Relaxed crystal structures

ZnSiAsP (Cc), no spin, relaxed in r2SCAN:
{"group": "Cc", "cell": {"a": 7.766, "b": 7.766, "c": 6.572, "beta": 125.7}, "sites": [["Zn", "4a", 0, 0.134, 0], ["Si", "4a", 0.0135, 0.3803, 0.4997], ["As", "4a", 0.1401, 0.1306, 0.7495], ["P", "4a", 0.1258, 0.3845, 0.2504]]}

CdSiAs2 (I-42d), relaxed in PBEsol:
{"group": "I-42d", "cell": {"a": 5.875, "c": 10.963}, "sites": [["Cd", "4a", 0, 0, 0], ["Si", "4b", 0, 0, 0.5], ["As", "8d", 0.2872, 0.25, 0.125]]}
